Relaxed point defects in Ag2CdSnTe4 (I-42m)

Each is one defect in a periodic cell, named by the atoms that it adds and removes. Nearby atoms may have rearranged, and its site needn't be the most stable one. Unless it was free, the lattice is the bulk crystal's, which may come from another functional.

One Te vacancy (Ag12Cd6Sn6Te23, charge +2), relaxed in r2SCAN:
47
Lattice="3.2289 -9.6866 -6.5151 3.2289 9.6866 -6.5151 9.6866 -3.2289 6.5151" pbc="T T T"
Ag 6.442 -3.23 -9.731
Te 4.763 -1.629 -8.252
Te 8.014 -4.888 -8.225
Te 11.196 -1.539 -8.216
Te 4.936 4.754 -8.193
Sn 6.434 -6.484 -6.567
Cd 9.689 -3.323 -6.569
Sn 5.934 -0.57 -6.009
Te 8.129 -7.891 -4.854
Te 11.374 -4.853 -4.862
Te 5.006 -4.742 -4.905
Te 14.459 -1.624 -4.922
Te 4.815 7.966 -4.921
Te 8.187 -1.54 -4.825
Te 11.354 1.518 -4.81
Te 4.904 1.629 -4.785
Te 7.981 4.866 -4.794
Ag 6.812 -9.979 -3.841
Ag 2.941 -6.062 -3.832
Ag 12.876 -3.176 -3.27
Ag 3.217 0.005 -3.268
Ag 9.778 -6.371 -3.201
Ag 6.523 -3.101 -3.207
Ag 12.957 3.145 -3.203
Ag 9.605 6.468 -3.179
Ag 9.709 0.055 -3.129
Ag 6.492 3.209 -3.142
Te 11.256 -8.154 -1.738
Te 8.154 -4.744 -1.689
Te 4.809 -1.608 -1.656
Te 1.615 1.642 -1.716
Te 11.261 4.783 -1.729
Te 11.284 -1.633 -1.65
Te 8.093 1.628 -1.612
Sn 9.654 -9.704 -0.08
Sn 3.244 -3.262 -0.058
Cd 12.8 -6.536 -0.019
Sn 9.719 -3.19 0.046
Cd 12.877 0.015 0.005
Sn 9.716 3.227 -0.004
Cd 6.457 -0.009 0.068
Cd 6.89 -6.029 0.417
Te 11.26 -4.838 1.697
Te 8.074 -1.691 1.719
Te 11.287 1.663 1.69
Ag 9.694 -0.016 3.187
Cd 9.681 -3.247 6.439

One Te vacancy (Ag12Cd6Sn6Te23, charge +1, atomic moments summing to 0.7 μB), relaxed in r2SCAN:
47
Lattice="3.2289 -9.6866 -6.5151 3.2289 9.6866 -6.5151 9.6866 -3.2289 6.5151" pbc="T T T"
Ag 6.417 -3.221 -9.708
Te 8.006 -4.862 -8.201
Te 4.787 -1.598 -8.239
Te 11.187 -1.583 -8.213
Te 4.932 4.77 -8.185
Sn 6.428 -6.487 -6.581
Sn 12.858 -0.04 -6.605
Cd 9.616 -3.288 -6.499
Cd 3.237 3.213 -6.453
Sn 5.538 -0.94 -5.569
Te 8.116 -7.911 -4.869
Te 4.976 -4.753 -4.932
Te 11.359 -4.845 -4.876
Te 14.438 -1.635 -4.923
Te 8.227 -1.448 -4.876
Te 4.811 7.945 -4.916
Te 11.375 1.527 -4.805
Te 4.975 1.712 -4.819
Te 7.996 4.875 -4.794
Ag 6.825 -10.012 -3.84
Ag 2.901 -6.051 -3.842
Ag 3.295 0.035 -3.354
Ag 12.876 -3.206 -3.257
Ag 6.559 -3.042 -3.303
Ag 9.748 -6.36 -3.218
Ag 12.976 3.174 -3.208
Ag 9.634 6.48 -3.199
Ag 9.733 0.055 -3.121
Ag 6.494 3.247 -3.116
Te 11.208 -8.191 -1.777
Te 8.144 -4.709 -1.699
Te 4.83 -1.605 -1.662
Te 1.636 1.605 -1.728
Te 11.266 4.789 -1.72
Te 11.327 -1.61 -1.642
Te 8.116 1.652 -1.63
Cd 12.814 -6.527 -0.167
Sn 3.259 -3.255 -0.063
Sn 9.752 -3.177 0.022
Cd 6.485 0.009 0.042
Sn 9.714 3.233 0.013
Cd 6.925 -6.008 0.427
Te 11.288 -4.849 1.657
Te 8.098 -1.682 1.697
Te 11.296 1.667 1.68
Ag 9.724 -0.023 3.194
Cd 9.69 -3.242 6.451

One Cd vacancy (Ag12Cd5Sn6Te24, charge -2), relaxed in r2SCAN:
47
Lattice="3.2289 -9.6866 -6.5151 3.2289 9.6866 -6.5151 9.6866 -3.2289 6.5151" pbc="T T T"
Ag 6.527 -3.175 -9.855
Ag 9.616 -0.091 -9.858
Ag 6.385 3.202 -9.853
Te 8.056 -4.832 -8.208
Te 4.868 -1.59 -8.219
Te 11.329 -1.543 -8.2
Te 8.031 1.585 -8.235
Te 4.887 4.872 -8.202
Sn 6.442 -6.502 -6.617
Cd 3.227 -3.244 -6.51
Cd 9.736 -3.228 -6.527
Sn 6.456 0.001 -6.544
Cd 9.672 3.21 -6.523
Sn 12.937 -0.039 -6.431
Sn 6.412 6.46 -6.433
Te 14.588 -1.66 -4.99
Te 4.777 8.123 -5.016
Te 4.907 -4.9 -4.871
Te 11.365 -4.893 -4.853
Te 8.052 -1.572 -4.855
Te 8.014 -8.029 -4.839
Te 4.86 1.565 -4.849
Te 11.339 1.629 -4.825
Te 8.092 4.877 -4.826
Ag 9.704 -6.475 -3.27
Ag 6.449 -3.229 -3.269
Ag 12.976 -3.155 -3.338
Ag 6.459 3.234 -3.278
Ag 9.698 0.019 -3.248
Ag 3.188 0.078 -3.17
Ag 12.85 3.299 -3.167
Ag 9.742 6.396 -3.153
Te 11.258 -8.126 -1.652
Te 8.108 -4.816 -1.683
Te 4.78 -1.682 -1.661
Te 11.278 -1.668 -1.676
Te 8.053 1.61 -1.659
Te 1.55 1.551 -1.529
Te 11.372 4.918 -1.496
Sn 9.724 3.251 -0.086
Sn 9.681 -3.232 0.023
Cd 6.411 -0.035 0.029
Cd 12.905 0.037 -0.002
Te 11.279 -4.803 1.703
Te 8.106 -1.654 1.712
Te 11.24 1.656 1.678
Ag 9.764 -0.045 3.326

One Sn vacancy (Ag12Cd6Sn5Te24, charge -4), relaxed in r2SCAN:
47
Lattice="3.2289 -9.6866 -6.5151 3.2289 9.6866 -6.5151 9.6866 -3.2289 6.5151" pbc="T T T"
Cd 6.44 0.01 -12.928
Ag 9.63 0.123 -9.668
Ag 6.587 3.185 -9.656
Ag 6.368 -3.138 -9.628
Te 8.061 -4.866 -8.184
Te 11.298 -1.603 -8.189
Te 4.855 4.851 -8.167
Te 5.059 -1.385 -8.018
Te 7.878 1.416 -8.04
Cd 3.391 -3.077 -6.679
Cd 9.559 3.077 -6.671
Sn 6.451 -6.418 -6.52
Sn 12.915 -0.03 -6.516
Cd 9.546 -3.126 -6.338
Cd 3.33 3.105 -6.32
Te 7.868 -1.436 -5.025
Te 5.02 1.408 -5.024
Te 8.052 -8.053 -4.876
Te 4.856 -4.856 -4.855
Te 11.361 -4.84 -4.851
Te 11.317 1.557 -4.854
Te 8.04 4.85 -4.855
Te 14.482 -1.559 -4.754
Te 4.892 8.041 -4.773
Ag 6.587 -3.173 -3.368
Ag 9.611 -0.164 -3.383
Ag 3.298 0.126 -3.356
Ag 6.297 3.153 -3.388
Ag 9.688 -6.427 -3.272
Ag 12.916 3.209 -3.269
Ag 12.98 -3.325 -3.11
Te 4.807 -1.657 -1.753
Te 8.102 1.649 -1.799
Te 11.283 -1.598 -1.656
Te 11.275 -8.075 -1.644
Te 8.063 -4.827 -1.641
Te 1.63 1.616 -1.645
Te 11.273 4.815 -1.634
Cd 6.463 0.016 -0.101
Sn 3.228 -3.218 -0.005
Sn 9.725 -3.246 -0.035
Sn 9.639 3.183 -0.003
Te 8.11 -1.634 1.631
Te 11.288 -4.815 1.674
Te 11.303 1.685 1.676
Ag 6.448 -3.224 3.25
Ag 9.696 0.022 3.258

One Sn vacancy (Ag12Cd6Sn5Te24, charge -2), relaxed in r2SCAN:
47
Lattice="3.2289 -9.6866 -6.5151 3.2289 9.6866 -6.5151 9.6866 -3.2289 6.5151" pbc="T T T"
Cd 6.449 0.007 -12.95
Ag 6.32 -3.135 -9.704
Ag 9.561 0.198 -9.663
Te 8.022 -4.814 -8.232
Te 11.272 -1.537 -8.192
Te 4.925 4.812 -8.204
Te 5.053 -1.427 -7.991
Te 7.829 1.372 -7.879
Cd 3.318 -3.104 -6.676
Cd 9.582 3.097 -6.66
Sn 6.455 -6.43 -6.533
Sn 12.924 -0.022 -6.487
Sn 6.457 6.458 -6.506
Cd 9.564 -3.094 -6.411
Cd 3.347 3.106 -6.44
Te 8.043 -8.034 -4.867
Te 4.857 -4.858 -4.884
Te 11.332 -4.835 -4.88
Te 7.883 -1.458 -4.944
Te 5.004 1.47 -4.933
Te 8.066 4.867 -4.851
Te 14.504 -1.579 -4.752
Te 11.32 1.564 -4.841
Te 4.894 8.051 -4.776
Ag 9.701 -6.435 -3.262
Ag 6.514 -3.19 -3.331
Ag 9.625 -0.134 -3.342
Ag 3.27 0.091 -3.338
Ag 6.347 3.216 -3.342
Ag 12.935 3.183 -3.253
Ag 3.466 -6.589 -3.155
Ag 9.653 6.494 -3.239
Ag 12.997 -3.39 -3.147
Te 8.117 1.671 -1.752
Te 11.27 -8.11 -1.67
Te 8.062 -4.82 -1.68
Te 4.792 -1.65 -1.723
Te 11.301 -1.655 -1.702
Te 1.632 1.625 -1.669
Te 11.29 4.831 -1.671
Cd 6.461 0.012 -0.071
Sn 9.7 -3.252 -0.028
Sn 9.675 3.225 -0.017
Te 8.111 -1.635 1.637
Te 11.311 1.652 1.636
Te 11.278 -4.818 1.664
Ag 9.706 0.019 3.239

One Sn vacancy (Ag12Cd6Sn5Te24, charge -3, atomic moments summing to 0.7 μB), relaxed in r2SCAN:
47
Lattice="3.2289 -9.6866 -6.5151 3.2289 9.6866 -6.5151 9.6866 -3.2289 6.5151" pbc="T T T"
Cd 6.446 0.008 -12.938
Ag 6.348 -3.121 -9.657
Ag 9.611 0.154 -9.662
Ag 6.622 3.156 -9.659
Te 8.034 -4.845 -8.218
Te 11.292 -1.578 -8.194
Te 4.883 4.842 -8.184
Te 5.055 -1.393 -7.987
Te 7.859 1.397 -7.979
Cd 3.358 -3.098 -6.682
Cd 9.571 3.085 -6.679
Sn 6.455 -6.432 -6.525
Sn 12.918 -0.029 -6.502
Sn 6.452 6.462 -6.507
Cd 9.556 -3.115 -6.392
Cd 3.331 3.11 -6.396
Te 7.877 -1.454 -4.972
Te 4.995 1.443 -4.957
Te 8.054 -8.047 -4.872
Te 4.855 -4.865 -4.876
Te 11.347 -4.831 -4.865
Te 11.317 1.564 -4.854
Te 8.06 4.857 -4.861
Te 14.499 -1.565 -4.754
Te 4.899 8.053 -4.771
Ag 9.617 -0.131 -3.362
Ag 6.339 3.189 -3.367
Ag 9.698 -6.429 -3.272
Ag 6.538 -3.191 -3.348
Ag 3.269 0.087 -3.337
Ag 12.917 3.198 -3.263
Ag 12.994 -3.348 -3.126
Te 8.112 1.664 -1.765
Te 11.268 -8.094 -1.657
Te 8.066 -4.822 -1.664
Te 4.799 -1.66 -1.729
Te 11.288 -1.627 -1.688
Te 1.629 1.62 -1.658
Te 11.28 4.822 -1.647
Cd 6.464 0.011 -0.083
Sn 9.714 -3.251 -0.033
Sn 9.66 3.206 -0.003
Te 8.114 -1.637 1.634
Te 11.282 -4.827 1.662
Te 11.311 1.669 1.663
Ag 6.443 -3.214 3.259
Ag 9.698 0.022 3.251

One Sn vacancy (Ag12Cd6Sn5Te24, charge -1, atomic moments summing to 0.7 μB), relaxed in r2SCAN:
47
Lattice="3.2289 -9.6866 -6.5151 3.2289 9.6866 -6.5151 9.6866 -3.2289 6.5151" pbc="T T T"
Cd 6.458 0.004 -12.966
Ag 6.334 -3.136 -9.708
Ag 9.551 0.188 -9.664
Te 8.029 -4.824 -8.23
Te 11.284 -1.53 -8.198
Te 4.912 4.817 -8.215
Te 5.048 -1.417 -8.014
Te 7.8 1.369 -7.9
Cd 3.336 -3.119 -6.631
Cd 9.567 3.087 -6.628
Sn 6.46 -6.439 -6.528
Sn 12.929 -0.009 -6.495
Cd 3.329 3.134 -6.451
Sn 6.452 6.451 -6.513
Cd 9.589 -3.119 -6.435
Te 7.904 -1.449 -4.997
Te 4.989 1.476 -4.964
Te 4.896 -4.843 -4.852
Te 11.341 -4.843 -4.856
Te 8.037 -8.04 -4.847
Te 14.513 -1.566 -4.774
Te 11.302 1.554 -4.836
Te 8.05 4.859 -4.846
Te 4.897 8.047 -4.786
Ag 9.698 -6.44 -3.262
Ag 6.562 -3.155 -3.326
Ag 9.617 -0.133 -3.32
Ag 3.286 0.098 -3.334
Ag 6.34 3.202 -3.347
Ag 12.928 3.192 -3.262
Ag 3.445 -6.575 -3.173
Ag 12.992 -3.351 -3.176
Ag 9.65 6.489 -3.243
Te 11.291 -8.089 -1.667
Te 8.049 -4.844 -1.672
Te 4.794 -1.656 -1.725
Te 11.284 -1.679 -1.687
Te 1.639 1.634 -1.676
Te 8.103 1.67 -1.727
Te 11.285 4.832 -1.676
Cd 6.448 -0.002 -0.054
Sn 9.679 -3.271 -0.013
Sn 9.683 3.228 -0.017
Te 11.292 -4.817 1.672
Te 8.11 -1.641 1.651
Te 11.309 1.658 1.654
Ag 9.702 0.019 3.24

One interstitial Te atom (Ag12Cd6Sn6Te25, charge -2), loosely relaxed in r2SCAN:
49
Lattice="3.2289 -9.6866 -6.5151 3.2289 9.6866 -6.5151 9.6866 -3.2289 6.5151" pbc="T T T"
Ag 9.528 0.019 -9.829
Ag 6.409 3.187 -9.799
Ag 6.723 -3.305 -9.469
Te 4.856 5.003 -8.374
Te 4.913 -1.609 -8.237
Te 11.243 -1.498 -8.219
Te 7.936 1.558 -8.143
Te 8.232 -5.04 -7.982
Sn 6.452 -6.53 -6.455
Cd 9.766 -3.198 -6.517
Sn 12.884 0.017 -6.511
Cd 9.549 3.182 -6.45
Cd 15.956 -3.402 -6.448
Sn 6.351 -0.031 -6.417
Te 4.617 1.651 -5.043
Te 4.825 -4.898 -4.867
Te 8 -1.679 -4.904
Te 7.931 4.932 -4.856
Te 8.037 -8.092 -4.775
Te 14.413 -1.62 -4.815
Te 11.259 1.565 -4.816
Te 4.783 7.945 -4.816
Te 13.051 -6.754 -4.582
Te 11.038 -4.6 -4.547
Te 2.323 4.135 -4.19
Ag 6.252 3.208 -3.53
Ag 6.405 -3.247 -3.274
Ag 3.222 0.014 -3.28
Ag 9.491 0.001 -3.318
Ag 9.523 -6.426 -3.149
Ag 12.883 -3.158 -3.098
Te 7.912 1.724 -1.875
Te 11.244 -8.172 -1.756
Te 11.132 4.939 -1.809
Te 4.816 -1.598 -1.686
Te 11.108 -1.597 -1.703
Te 7.938 -4.822 -1.56
Te 1.627 1.41 -1.44
Sn 10.476 2.341 -0.72
Cd 12.69 0.282 -0.286
Cd 12.911 -6.496 -0.129
Sn 3.176 -3.185 -0.071
Cd 6.503 0.115 -0.075
Sn 9.622 -3.218 -0.004
Te 11.301 -4.798 1.569
Te 8.061 -1.58 1.632
Ag 9.573 -6.291 3.13
Ag 6.315 -3.093 3.167
Ag 9.713 -0.286 3.411

One interstitial Te atom (Ag12Cd6Sn6Te25, charge -1, atomic moments summing to 0.7 μB), loosely relaxed in r2SCAN:
49
Lattice="3.2289 -9.6866 -6.5151 3.2289 9.6866 -6.5151 9.6866 -3.2289 6.5151" pbc="T T T"
Ag 9.579 -0.001 -9.817
Ag 6.39 3.155 -9.803
Ag 6.485 -3.272 -9.66
Te 4.854 4.97 -8.363
Te 4.87 -1.577 -8.163
Te 11.244 -1.555 -8.217
Te 7.966 1.556 -8.17
Te 8.086 -4.918 -8.071
Sn 6.417 -6.501 -6.474
Cd 9.72 -3.228 -6.504
Sn 12.825 -0.033 -6.483
Cd 9.563 3.189 -6.463
Sn 6.437 -0.042 -6.434
Te 4.761 1.61 -4.988
Te 8.045 -1.647 -4.854
Te 7.953 4.936 -4.861
Te 8.016 -8.06 -4.804
Te 4.818 -4.904 -4.832
Te 14.401 -1.648 -4.83
Te 11.264 1.582 -4.811
Te 4.797 7.962 -4.839
Te 11.076 -4.776 -4.662
Te 13.252 -6.741 -4.6
Te 2.314 4.013 -4.209
Ag 6.302 3.263 -3.424
Ag 6.389 -3.214 -3.283
Ag 3.205 0.069 -3.27
Ag 12.839 -3.248 -3.201
Ag 9.505 0.066 -3.243
Ag 9.504 -6.43 -3.119
Te 7.938 1.78 -1.76
Te 11.1 4.935 -1.817
Te 4.783 -1.588 -1.697
Te 11.124 -1.649 -1.744
Te 11.165 -8.12 -1.633
Te 7.928 -4.788 -1.576
Te 1.576 1.467 -1.478
Sn 10.606 2.281 -0.806
Cd 12.818 0.088 -0.285
Sn 3.181 -3.207 -0.076
Cd 6.464 0.095 -0.081
Cd 12.892 -6.473 -0.024
Sn 9.619 -3.215 -0.003
Cd 12.73 6.273 0.029
Te 11.28 -4.76 1.618
Te 8.102 -1.521 1.625
Ag 6.354 -3.056 3.101
Ag 9.588 -6.297 3.173
Ag 9.615 -0.129 3.489

One interstitial Ag atom (Ag13Cd6Sn6Te24, charge +1), relaxed in r2SCAN:
49
Lattice="3.2289 -9.6866 -6.5151 3.2289 9.6866 -6.5151 9.6866 -3.2289 6.5151" pbc="T T T"
Ag 6.582 -3.121 -9.593
Te 8.098 -4.894 -8.158
Te 4.834 -1.571 -8.152
Te 11.263 -1.54 -8.178
Te 8.019 1.572 -8.189
Te 4.859 4.88 -8.209
Cd 3.254 -9.635 -6.541
Sn 6.451 -6.477 -6.547
Cd 9.657 -3.178 -6.471
Sn 6.466 -0.012 -6.497
Sn 12.91 -0.01 -6.52
Cd 3.299 3.232 -6.5
Cd 9.686 3.161 -6.505
Sn 6.448 6.45 -6.521
Te 4.904 -4.889 -4.858
Te 14.553 -1.532 -4.853
Te 8.105 4.917 -4.87
Te 4.858 8.046 -4.871
Te 8.031 -8.04 -4.846
Te 11.284 -4.859 -4.81
Te 8.066 -1.526 -4.776
Te 4.858 1.542 -4.821
Te 11.316 1.53 -4.812
Ag 13.033 -3.285 -3.412
Ag 6.397 3.327 -3.437
Ag 6.414 -9.669 -3.3
Ag 6.47 -3.23 -3.3
Ag 9.69 -6.498 -3.227
Ag 3.262 -6.418 -3.232
Ag 3.2 0.001 -3.204
Ag 9.709 0.01 -3.064
Ag 9.6 6.437 -3.096
Te 11.284 -8.161 -1.712
Te 8.051 -4.877 -1.718
Te 4.797 -1.679 -1.711
Te 1.602 1.702 -1.746
Te 8.037 1.76 -1.668
Te 11.322 4.835 -1.699
Te 11.331 -1.769 -1.647
Cd 12.905 -6.529 -0.013
Sn 9.68 -3.401 -0.014
Cd 6.366 -0.013 -0.022
Ag 9.712 0.021 0.006
Sn 9.686 3.358 0.001
Te 8.048 -1.765 1.63
Te 11.311 -4.862 1.697
Te 11.348 1.794 1.678
Ag 9.671 0.014 3.046
Ag 9.672 -6.484 3.211

One interstitial Cd atom (Ag12Cd7Sn6Te24, charge +1, atomic moments summing to 0.7 μB), relaxed in r2SCAN:
49
Lattice="3.2289 -9.6866 -6.5151 3.2289 9.6866 -6.5151 9.6866 -3.2289 6.5151" pbc="T T T"
Ag 9.59 0.011 -9.835
Ag 6.594 -3.135 -9.554
Te 8.138 -4.903 -8.155
Te 4.828 -1.557 -8.175
Te 11.245 -1.507 -8.194
Te 8.014 1.575 -8.179
Te 4.879 4.87 -8.221
Sn 6.472 -6.465 -6.554
Cd 3.271 -9.616 -6.54
Cd 9.661 -3.148 -6.481
Sn 6.474 -0.03 -6.497
Sn 12.913 -0.014 -6.525
Cd 9.665 3.141 -6.467
Cd 3.438 3.206 -6.46
Sn 6.437 6.436 -6.509
Te 4.898 -4.899 -4.877
Te 14.551 -1.534 -4.854
Te 8.121 4.937 -4.851
Te 4.828 8.017 -4.869
Te 8.003 -8.046 -4.832
Te 8.052 -1.557 -4.789
Te 4.892 1.496 -4.786
Te 11.331 1.528 -4.804
Te 11.156 -4.756 -4.73
Ag 6.407 3.333 -3.452
Ag 13.02 -3.277 -3.428
Ag 6.46 -3.252 -3.311
Ag 9.657 -6.506 -3.21
Ag 3.268 -6.431 -3.244
Ag 3.186 -0.021 -3.212
Ag 9.686 0.001 -3.127
Ag 9.592 6.473 -3.074
Te 11.422 4.943 -1.788
Te 11.276 -8.156 -1.724
Te 8 -4.904 -1.705
Te 4.764 -1.723 -1.732
Te 1.637 1.689 -1.726
Te 8.002 1.706 -1.651
Te 11.32 -1.737 -1.603
Cd 6.254 -0.006 -0.066
Cd 12.929 -6.535 -0.045
Sn 9.676 -3.469 -0.027
Cd 9.71 0.092 0.019
Sn 9.709 3.518 0.031
Te 8.054 -1.749 1.576
Te 11.334 -4.89 1.675
Te 11.436 1.694 1.676
Ag 9.691 0.001 3.111
Ag 9.689 -6.492 3.21

One interstitial Sn atom (Ag12Cd6Sn7Te24, charge +1, atomic moments summing to 0.6 μB), relaxed in r2SCAN:
49
Lattice="3.2289 -9.6866 -6.5151 3.2289 9.6866 -6.5151 9.6866 -3.2289 6.5151" pbc="T T T"
Ag 6.427 -3.213 -9.747
Ag 9.666 0.097 -9.586
Te 4.793 4.788 -8.254
Te 8.014 -4.874 -8.214
Te 4.875 -1.567 -8.189
Te 7.991 1.668 -8.145
Te 11.313 -1.625 -8.029
Sn 6.382 6.368 -6.607
Cd 3.28 -9.624 -6.506
Sn 6.397 -6.404 -6.502
Cd 3.255 -3.191 -6.491
Sn 6.463 -0.013 -6.505
Cd 9.569 -3.345 -6.419
Te 8.073 -8.003 -4.854
Te 11.325 1.557 -4.857
Te 11.351 -4.891 -4.825
Te 4.841 -4.81 -4.811
Te 8.036 -1.574 -4.809
Te 14.501 -1.623 -4.835
Te 4.902 1.584 -4.833
Te 8.067 4.853 -4.85
Te 4.859 8.013 -4.829
Ag 3.21 -6.454 -3.321
Ag 3.235 0.036 -3.266
Ag 9.736 -0.045 -3.263
Ag 6.437 3.259 -3.269
Ag 9.703 -6.432 -3.214
Ag 6.428 -3.189 -3.222
Ag 12.916 -3.242 -3.24
Ag 9.824 6.446 -3.081
Te 8.217 1.747 -1.8
Te 11.326 -8.04 -1.687
Te 8.089 -4.795 -1.703
Te 11.292 -1.659 -1.684
Te 4.792 -1.598 -1.652
Te 1.644 1.663 -1.698
Te 11.398 4.783 -1.64
Cd 6.609 0.205 -0.149
Sn 9.797 -9.618 0.025
Cd 6.534 -6.45 -0.014
Sn 9.731 -3.272 0.009
Cd 12.896 -0.051 0.019
Sn 9.733 3.256 0.012
Te 8.128 -1.559 1.647
Te 11.33 -4.836 1.704
Te 11.296 1.652 1.674
Sn 4.965 -1.512 1.855
Ag 9.7 -6.491 3.176
Ag 9.715 0.049 3.279

Te in place of one Ag atom (Ag11Cd6Sn6Te25, charge +1), loosely relaxed in r2SCAN:
48
Lattice="3.2289 -9.6866 -6.5151 3.2289 9.6866 -6.5151 9.6866 -3.2289 6.5151" pbc="T T T"
Ag 6.436 -3.206 -9.743
Te 4.774 -1.581 -8.266
Te 11.241 -1.628 -8.281
Te 8.01 -4.898 -8.238
Te 4.752 4.936 -8.015
Te 8.302 1.332 -7.847
Sn 6.426 -6.537 -6.63
Cd 15.998 -3.185 -6.558
Sn 12.839 -0.065 -6.606
Cd 9.66 -3.27 -6.549
Sn 6.352 -0.172 -6.451
Sn 6.451 6.554 -6.406
Cd 9.786 3.324 -6.299
Te 4.987 -4.701 -5.048
Te 8.037 -7.994 -4.88
Te 11.369 -4.852 -4.891
Te 14.565 -1.385 -4.931
Te 4.752 8.112 -4.851
Te 8.072 -1.625 -4.811
Te 11.37 1.496 -4.795
Te 4.896 1.559 -4.826
Te 8 4.911 -4.768
Ag 13.035 -3.137 -3.49
Ag 6.454 -9.687 -3.408
Ag 9.689 -6.387 -3.326
Ag 3.217 0.005 -3.266
Ag 6.493 -3.197 -3.173
Ag 9.708 -0.049 -3.204
Ag 6.463 3.197 -3.226
Te 3.862 -6.022 -2.551
Te 11.163 -8.15 -1.789
Te 1.565 1.606 -1.751
Te 8.073 -4.867 -1.666
Te 11.285 -1.755 -1.733
Te 4.767 -1.648 -1.676
Te 8.087 1.59 -1.69
Te 11.289 4.731 -1.721
Cd 12.738 -6.477 -0.151
Sn 9.66 -3.259 -0.026
Cd 6.433 -0.025 0.003
Sn 9.667 3.191 -0.038
Cd 12.763 -0.176 0.084
Te 11.288 -4.807 1.639
Te 8.098 -1.666 1.649
Te 11.276 1.661 1.665
Ag 9.722 -6.483 3.155
Ag 9.672 0.012 3.195
Ag 6.504 -3.231 3.294

Te in place of one Ag atom (Ag11Cd6Sn6Te25, charge +2, atomic moments summing to 0.6 μB), relaxed in r2SCAN:
48
Lattice="3.2289 -9.6866 -6.5151 3.2289 9.6866 -6.5151 9.6866 -3.2289 6.5151" pbc="T T T"
Ag 6.502 -3.217 -9.751
Te 8.103 -4.87 -8.227
Te 4.927 -1.557 -8.223
Te 11.252 -1.575 -8.205
Te 8.066 1.537 -8.11
Te 4.653 5 -7.968
Sn 6.6 -6.569 -6.628
Cd 9.686 -3.249 -6.478
Sn 6.483 -0.06 -6.446
Cd 3.172 3.091 -6.365
Cd 9.692 3.186 -6.421
Sn 6.514 6.447 -6.418
Te 5.069 -4.713 -5.097
Te 14.396 -1.744 -5.04
Te 8.121 -8.019 -4.82
Te 11.407 -4.831 -4.84
Te 8.023 -1.678 -4.77
Te 4.92 1.528 -4.777
Te 11.325 1.518 -4.753
Te 8.083 4.866 -4.767
Te 4.923 8.054 -4.787
Te 2.923 -6.103 -3.732
Ag 6.477 -9.614 -3.276
Ag 9.759 -6.392 -3.271
Ag 3.215 -0.023 -3.254
Ag 6.497 3.2 -3.256
Ag 9.636 -0.059 -3.22
Ag 6.444 -3.266 -3.094
Ag 12.896 -3.211 -3.149
Te 11.274 -8.125 -1.727
Te 8.104 1.627 -1.656
Te 1.643 1.661 -1.737
Te 11.224 4.845 -1.67
Te 8.092 -4.909 -1.643
Te 4.771 -1.651 -1.642
Te 11.233 -1.655 -1.62
Sn 9.588 -9.618 -0.088
Cd 12.826 -6.348 -0.141
Cd 0.176 -0.145 -0.127
Sn 9.65 -3.283 0.013
Cd 6.481 -0.039 0.011
Sn 9.702 3.197 0.011
Te 11.272 -4.832 1.678
Te 8.121 -1.665 1.683
Te 11.307 1.679 1.719
Ag 9.62 -6.398 3.226
Ag 9.694 0.012 3.196
Ag 6.449 -3.162 3.282

Te in place of one Sn atom (Ag12Cd6Sn5Te25, charge +1, atomic moments summing to 0.7 μB), relaxed in r2SCAN:
48
Lattice="3.2289 -9.6866 -6.5151 3.2289 9.6866 -6.5151 9.6866 -3.2289 6.5151" pbc="T T T"
Ag 6.457 -3.229 -9.797
Te 4.818 -1.622 -8.282
Te 8.109 1.63 -8.319
Te 8.026 -4.846 -8.171
Te 11.323 -1.591 -8.204
Te 4.864 4.864 -8.208
Sn 6.459 -6.472 -6.521
Cd 9.727 -3.242 -6.506
Te 6.468 0.016 -6.513
Sn 12.902 -0.009 -6.526
Sn 6.454 6.428 -6.524
Te 4.905 -4.84 -4.856
Te 14.517 -1.559 -4.85
Te 11.326 1.584 -4.853
Te 4.88 8.026 -4.864
Te 8.058 -8.024 -4.837
Te 11.345 -4.904 -4.831
Te 8.03 4.854 -4.839
Te 8.101 -1.612 -4.745
Te 4.801 1.606 -4.735
Ag 6.484 -9.712 -3.314
Ag 3.246 -6.41 -3.29
Ag 12.913 -3.217 -3.308
Ag 12.903 3.221 -3.264
Ag 9.674 6.444 -3.266
Ag 9.694 -6.465 -3.245
Ag 6.464 -3.235 -3.217
Ag 3.185 -0.019 -3.192
Ag 9.715 0.018 -3.208
Ag 6.43 3.245 -3.223
Te 11.257 -8.116 -1.677
Te 8.123 -4.813 -1.683
Te 4.805 -1.653 -1.653
Te 11.292 -1.659 -1.663
Te 1.617 1.662 -1.675
Te 8.087 1.652 -1.669
Te 11.267 4.812 -1.687
Cd 12.882 -6.469 0.001
Cd 6.458 -6.446 -0.003
Sn 9.69 -3.233 0.007
Cd 6.46 -0.012 0.013
Cd 12.905 0.026 0.004
Sn 9.703 3.228 -0.016
Cd 12.902 6.445 -0.001
Te 11.271 -4.814 1.683
Te 8.103 -1.663 1.68
Te 11.253 1.646 1.692
Ag 9.66 -0.008 3.251
